Relaxed structures from a DFT study of HCl adsorbed on hydroxylated bixbyite In2O3(111), with 3.4 bridging OH per nm²

They can include metastable forms and reference structures, such as a clean host or a free molecule. Learned potentials proposed many of the starting structures, and made any amorphous part.

A slab (ClH13In48O78), relaxed in r2SCAN+rVV10 with the first 49 atoms held:
140
Lattice="14.3236 0 0 -7.1618 12.4046 0 0 0 28" pbc="T T F"
H 4.276 0.312 5.001
H 11.913 3.546 5
H 5.291 8.563 5
H 0.086 6.326 5.257
H -1.729 9.163 5.256
H 1.632 9.319 5.257
O 4.125 0.157 5.938
O 12.12 3.493 5.937
O 5.232 8.755 5.94
O -0.043 6.332 6.211
O 1.694 9.202 6.211
O -1.659 9.272 6.21
O 3.449 5.996 6.622
O -3.696 6.417 6.621
O 0.241 12.394 6.621
O 8.838 3.029 6.812
O 5.363 3.233 6.812
O 7.277 6.14 6.812
O 10.528 0.131 6.859
O 2.008 3.218 6.858
O 8.942 9.053 6.859
In -1.904 5.331 7.169
In 3.492 8.091 7.17
In -1.595 11.385 7.169
In 3.666 1.933 7.328
In 7.031 1.986 7.265
In 10.812 2.209 7.328
In 9.084 5.096 7.264
In 5.364 5.319 7.264
In 7 8.26 7.328
In -0.003 8.269 7.389
In 1.7 5.216 7.525
In -3.497 8.32 7.525
In 1.79 11.269 7.525
In 0.347 2.245 7.673
In -5.394 10.978 7.673
In 5.04 11.583 7.672
O 1.87 0.644 7.817
O 12.826 1.298 7.816
O 6.782 10.46 7.818
O -0.257 4.351 8.133
O 3.517 10.007 8.134
O -3.268 10.448 8.133
O 5.279 0.783 8.196
O 11.002 4.181 8.196
O 5.197 7.437 8.195
O -1.653 7.294 8.305
O 1.667 7.327 8.305
O -0.021 10.185 8.306
O 7.313 2.246 9.328
O 5.447 4.945 9.328
O 8.718 5.211 9.328
O 10.55 1.843 9.525
O 3.479 2.343 9.525
O 7.447 8.215 9.524
O 1.94 4.882 9.69
O -3.907 8.279 9.69
O 1.958 11.646 9.69
O 0.29 2.02 9.848
O -5.559 11.139 9.847
O 5.261 11.647 9.847
In 2.057 0.872 10.169
In 5.415 1.282 10.206
In 12.535 1.345 10.168
In 10.501 4.049 10.206
In 5.561 7.07 10.205
In 6.886 10.183 10.164
In 0 4.138 10.313
In -3.579 10.333 10.312
In 3.572 10.337 10.312
In 7.159 4.134 10.366
In 8.759 1.198 10.463
In 3.817 4.217 10.462
In 1.784 6.927 10.455
In 8.902 6.987 10.461
In -2.059 7.392 10.455
In 0.266 10.488 10.455
O -0.294 6.25 10.775
O 1.89 9.026 10.774
O -1.603 9.529 10.774
O -1.934 3.386 10.948
O 5.19 9.037 10.944
O -3.265 12.384 10.949
O 6.875 0.047 11.133
O 10.84 5.931 11.133
O 3.762 6.424 11.132
O 5.598 3.041 11.375
O 8.887 3.329 11.376
O 6.992 6.032 11.375
O 12.645 0.939 12.312
O 1.65 0.977 12.312
O 7.183 10.477 12.304
O 9.131 0.846 12.465
O 0.266 3.945 12.491
O 3.325 4.072 12.463
O 9.018 7.485 12.463
O -3.877 10.197 12.488
O 3.604 10.665 12.488
O 1.488 6.98 12.808
O -1.867 7.623 12.81
O 0.369 10.205 12.807
In -0.35 6.03 12.955
In 2.109 9.089 12.954
In -1.766 9.688 12.954
In -1.694 3.051 13.11
In 5.358 9.416 13.104
In -3.673 12.342 13.113
In 7.159 12.399 13.206
In 7.329 0.005 13.327
In 3.498 6.053 13.326
In 10.65 6.347 13.328
In 8.963 2.951 13.449
In 5.234 3.165 13.448
In 7.282 6.285 13.447
In 10.835 0.174 13.467
In 1.893 2.929 13.463
In 8.753 9.299 13.46
O -2.008 5.053 13.775
O 3.785 8.142 13.773
O -1.783 11.612 13.777
O 7.052 2.12 13.893
O 8.957 5.049 13.893
O 5.468 5.235 13.892
O 3.677 1.838 14.041
O 10.891 2.266 14.043
O 6.908 8.3 14.042
O 0.028 1.937 14.4
O -5.496 11.403 14.39
O 5.468 11.453 14.393
O 2.177 4.78 14.701
O -4.123 8.126 14.703
O 1.929 11.899 14.701
H 5.572 11.281 15.336
H -0.111 1.941 15.353
H -5.468 11.468 15.351
H 2.381 4.736 15.639
H -4.291 7.973 15.638
H 1.868 12.086 15.642
Cl 7.025 9.439 16.773
H 7.143 9.945 17.947

A slab (ClH13In48O78), relaxed in r2SCAN+rVV10 with the first 49 atoms held:
140
Lattice="14.3236 0 0 -7.1618 12.4046 0 0 0 28" pbc="T T F"
H 4.276 0.312 5.001
H 11.913 3.546 5
H 5.291 8.563 5
H 0.086 6.326 5.257
H -1.729 9.163 5.256
H 1.632 9.319 5.257
O 4.125 0.157 5.938
O 12.12 3.493 5.937
O 5.232 8.755 5.94
O -0.043 6.332 6.211
O 1.694 9.202 6.211
O -1.659 9.272 6.21
O 3.449 5.996 6.622
O -3.696 6.417 6.621
O 0.241 12.394 6.621
O 8.838 3.029 6.812
O 5.363 3.233 6.812
O 7.277 6.14 6.812
O 10.528 0.131 6.859
O 2.008 3.218 6.858
O 8.942 9.053 6.859
In -1.904 5.331 7.169
In 3.492 8.091 7.17
In -1.595 11.385 7.169
In 3.666 1.933 7.328
In 7.031 1.986 7.265
In 10.812 2.209 7.328
In 9.084 5.096 7.264
In 5.364 5.319 7.264
In 7 8.26 7.328
In -0.003 8.269 7.389
In 1.7 5.216 7.525
In -3.497 8.32 7.525
In 1.79 11.269 7.525
In 0.347 2.245 7.673
In -5.394 10.978 7.673
In 5.04 11.583 7.672
O 1.87 0.644 7.817
O 12.826 1.298 7.816
O 6.782 10.46 7.818
O -0.257 4.351 8.133
O 3.517 10.007 8.134
O -3.268 10.448 8.133
O 5.279 0.783 8.196
O 11.002 4.181 8.196
O 5.197 7.437 8.195
O -1.653 7.294 8.305
O 1.667 7.327 8.305
O -0.021 10.185 8.306
O 7.313 2.244 9.329
O 5.447 4.945 9.328
O 8.718 5.208 9.328
O 10.55 1.842 9.527
O 3.479 2.343 9.525
O 7.449 8.215 9.524
O 1.941 4.884 9.69
O -3.908 8.278 9.69
O 1.957 11.646 9.69
O 0.291 2.021 9.847
O -5.559 11.14 9.847
O 5.263 11.647 9.846
In 2.057 0.873 10.168
In 5.415 1.282 10.206
In 12.536 1.345 10.168
In 10.501 4.046 10.206
In 5.563 7.07 10.205
In 6.887 10.184 10.165
In 0 4.139 10.313
In -3.582 10.332 10.312
In 3.573 10.336 10.31
In 7.16 4.132 10.366
In 8.759 1.197 10.467
In 3.817 4.217 10.462
In 1.785 6.928 10.455
In 8.902 6.985 10.461
In -2.059 7.391 10.455
In 0.264 10.488 10.455
O -0.293 6.251 10.775
O 1.889 9.027 10.774
O -1.607 9.529 10.773
O -1.933 3.386 10.947
O 5.194 9.037 10.944
O -3.265 12.383 10.948
O 6.873 0.048 11.134
O 10.841 5.928 11.131
O 3.763 6.427 11.134
O 5.596 3.042 11.375
O 8.887 3.325 11.378
O 6.993 6.031 11.375
O 12.65 0.939 12.311
O 1.651 0.98 12.312
O 7.187 10.484 12.307
O 9.128 0.842 12.472
O 0.267 3.946 12.49
O 3.325 4.074 12.464
O 9.023 7.483 12.463
O -3.883 10.198 12.489
O 3.609 10.662 12.48
O 1.489 6.985 12.809
O -1.867 7.62 12.805
O 0.359 10.201 12.803
In -0.347 6.032 12.955
In 2.106 9.098 12.953
In -1.773 9.685 12.953
In -1.694 3.052 13.108
In 5.363 9.418 13.102
In -3.674 12.343 13.109
In -7.162 12.403 13.211
In 7.322 0.004 13.329
In 3.496 6.056 13.326
In 10.651 6.342 13.325
In 5.233 3.167 13.448
In 7.282 6.285 13.448
In 10.838 0.171 13.463
In 1.893 2.932 13.463
In 8.961 2.947 13.452
In 8.75 9.295 13.46
O -2.005 5.054 13.776
O 3.782 8.148 13.781
O -1.789 11.609 13.78
O 7.047 2.12 13.888
O 8.957 5.046 13.892
O 5.466 5.238 13.892
O 3.676 1.838 14.041
O 10.893 2.265 14.037
O 6.908 8.299 14.036
O 0.031 1.94 14.403
O -5.498 11.406 14.402
O 5.466 11.457 14.39
O 2.175 4.785 14.699
O -4.114 8.126 14.7
O 1.928 11.897 14.673
H 5.486 11.264 15.334
H -0.11 1.946 15.355
H -5.425 11.521 15.355
H 2.369 4.75 15.64
H -4.253 7.974 15.638
H 1.891 11.808 15.629
Cl 3.856 9.274 16.575
H 3.869 9.772 17.757

A slab (ClH13In48O78), relaxed in r2SCAN+rVV10 with the first 49 atoms held:
140
Lattice="14.3236 0 0 -7.1618 12.4046 0 0 0 28" pbc="T T F"
H 4.276 0.312 5.001
H 11.913 3.546 5
H 5.291 8.563 5
H 0.086 6.326 5.257
H -1.729 9.163 5.256
H 1.632 9.319 5.257
O 4.125 0.157 5.938
O 12.12 3.493 5.937
O 5.232 8.755 5.94
O -0.043 6.332 6.211
O 1.694 9.202 6.211
O -1.659 9.272 6.21
O 3.449 5.996 6.622
O -3.696 6.417 6.621
O 0.241 12.394 6.621
O 8.838 3.029 6.812
O 5.363 3.233 6.812
O 7.277 6.14 6.812
O 10.528 0.131 6.859
O 2.008 3.218 6.858
O 8.942 9.053 6.859
In -1.904 5.331 7.169
In 3.492 8.091 7.17
In -1.595 11.385 7.169
In 3.666 1.933 7.328
In 7.031 1.986 7.265
In 10.812 2.209 7.328
In 9.084 5.096 7.264
In 5.364 5.319 7.264
In 7 8.26 7.328
In -0.003 8.269 7.389
In 1.7 5.216 7.525
In -3.497 8.32 7.525
In 1.79 11.269 7.525
In 0.347 2.245 7.673
In -5.394 10.978 7.673
In 5.04 11.583 7.672
O 1.87 0.644 7.817
O 12.826 1.298 7.816
O 6.782 10.46 7.818
O -0.257 4.351 8.133
O 3.517 10.007 8.134
O -3.268 10.448 8.133
O 5.279 0.783 8.196
O 11.002 4.181 8.196
O 5.197 7.437 8.195
O -1.653 7.294 8.305
O 1.667 7.327 8.305
O -0.021 10.185 8.306
O 7.324 2.243 9.328
O 5.461 4.943 9.323
O 8.725 5.2 9.334
O 10.549 1.837 9.536
O 3.476 2.348 9.519
O 7.451 8.214 9.527
O 1.944 4.886 9.685
O -3.907 8.275 9.689
O 1.959 11.646 9.703
O 0.296 2.025 9.843
O -5.563 11.139 9.846
O 5.254 11.644 9.85
In 2.056 0.872 10.161
In 5.402 1.299 10.194
In 12.544 1.347 10.151
In 10.501 4.041 10.209
In 5.574 7.068 10.202
In 6.884 10.184 10.167
In 0.005 4.146 10.307
In -3.582 10.332 10.309
In 3.566 10.328 10.328
In 7.167 4.125 10.368
In 8.761 1.193 10.494
In 3.822 4.224 10.45
In 1.791 6.931 10.457
In 8.907 6.982 10.464
In -2.057 7.392 10.455
In 0.265 10.491 10.462
O -0.292 6.254 10.77
O 1.886 9.028 10.794
O -1.608 9.534 10.769
O -1.925 3.387 10.934
O 5.193 9.037 10.946
O -3.268 12.387 10.942
O 6.861 0.072 11.109
O 10.845 5.923 11.133
O 3.776 6.419 11.115
O 5.594 3.048 11.368
O 8.892 3.292 11.388
O 7.003 6.026 11.376
O 12.675 0.94 12.288
O 1.647 0.984 12.303
O 7.185 10.477 12.311
O 9.105 0.779 12.533
O 0.276 3.953 12.481
O 3.326 4.071 12.452
O 9.032 7.476 12.467
O -3.888 10.195 12.479
O 3.603 10.648 12.528
O 1.512 6.966 12.775
O -1.853 7.627 12.796
O 0.35 10.272 12.778
In -0.331 6.044 12.955
In 2.071 9.073 12.998
In -1.773 9.69 12.952
In -1.67 3.075 13.09
In 5.373 9.395 13.106
In -3.699 12.344 13.102
In -7.148 12.399 13.209
In 7.221 0.045 13.274
In 3.519 6.045 13.307
In -3.66 6.343 13.328
In 10.912 0.197 13.415
In 5.217 3.174 13.441
In 1.893 2.938 13.463
In 8.961 2.945 13.47
In 7.293 6.281 13.451
In 8.76 9.288 13.464
O -1.986 5.068 13.776
O 3.831 8.104 13.771
O -1.828 11.614 13.78
O 7.032 2.132 13.86
O 8.967 5.04 13.89
O 5.48 5.23 13.887
O 3.669 1.839 14.033
O 10.912 2.284 13.973
O 6.929 8.295 14.045
O 0.031 1.945 14.392
O -5.487 11.409 14.399
O 5.491 11.479 14.396
O 2.186 4.786 14.689
O -4.091 8.127 14.688
H -0.115 1.96 15.344
O 1.719 8.99 15.27
Cl 1.987 12.042 15.339
H 2.611 8.618 15.397
H 5.51 11.411 15.356
H -5.406 11.534 15.35
H 2.347 4.756 15.636
H -4.174 8.007 15.638
H 1.768 9.926 15.559
